Hexagonal W2Fe3Sb from first principles

W2Fe3Sb was built from W2Fe3P (P63/mmc; itself a constructed crystal) by replacing P by Sb.

How was it computed?
PBEsol: plane-wave DFT (VASP), gave the structure
PET-OMat-S: machine-learned potential, relaxed for itself

Computing times, on virtual CPUs of a shared Intel Xeon server
Method | k-points | One run
PBEsol (VASP) | 9×9×5 | not given
r2SCAN (VASP) | 9×9×5 | not given
PET-OMat-S | n/a | under 1 s on 1 CPU
PBEsol+DMFT (w2dynamics) | 8×8×4 | 6.2 min on 8 CPUs
One run is the wall time to compute the 12-atom cell from scratch, at fixed geometry with those k-points, plus any analysis of its bands, orbitals and charges, which differs between methods. DMFT's k-points and times are for primitive cells, which can have fewer atoms, and one run covers its bands and all the iterations of its loop.

The anisotropy is the energy with the spins across an axis, as a mean over such directions, less that with them along it. Here that axis is the crystal's main axis of symmetry. It is the spin-orbit part alone, with no dipolar or shape energy, for a perfectly ordered crystal at 0 K, from the magnetic force theorem on a finer k-mesh than the one listed (in the first method, 15×15×8). In tests on 17 metals, PBEsol gave the measured sign for 16, but came within a factor of two for only 10. Bulk W2Fe3Sb was computed with parallel spins. At its relaxed geometry under PBEsol, one antiparallel start ends about 65 meV per magnetic atom higher, and no other order was tried.

Where are the atoms?
The crystal is hexagonal (P63/mmc). Its primitive cell in POSCAR format:
W2Fe3Sb
1.0
4.8634 0 0
-2.4317 4.2119 0
0 0 7.8525
Sb Fe W
2 6 4
Direct
0 0 0
0 0 0.5
0.8202 0.6404 0.25
0.1798 0.3596 0.75
0.1798 0.8202 0.75
0.8202 0.1798 0.25
0.3596 0.1798 0.25
0.6404 0.8202 0.75
0.3333 0.6667 0.0727
0.6667 0.3333 0.9273
0.6667 0.3333 0.5727
0.3333 0.6667 0.4273

What does the calculation predict?
Method | Formation energy (eV/atom) | Spin moment per atom (μB) | Volume per atom (Å³) | Magnetocrystalline anisotropy (positive for an easy axis), in meV/atom
PBEsol | 0.143 | 0.68 | 13.40 | −0.668
PET-OMat-S | 0.190 | n/a | 13.81 | n/a

It has no band gap in PBEsol, and the states at the Fermi level are mainly Fe d and W d. r2SCAN in the program VASP disagrees on the spin moment per atom, giving 1.32 μB. GAM in the program VASP disagrees on the spin moment per atom, giving 1.24 μB. Dynamical mean-field theory (PBEsol+DMFT in w2dynamics; U = 6.6 eV and J = 0.82 eV on Fe d; a static U of 2 eV on Sb p) describes the paramagnet at 600 K. Such results depend on U and J, and some true Mott insulators stay metals. The paramagnet is a metal whose quasiparticles are damped, so its mass enhancement is rough. It has a mass enhancement of 2.1 and unscreened d moments of up to 0.9 μB.

What is known of its stability?
At 0 K, PET-OMat-S finds no imaginary vibration in a supercell of 48 atoms. In PBEsol it is unstable against its elements.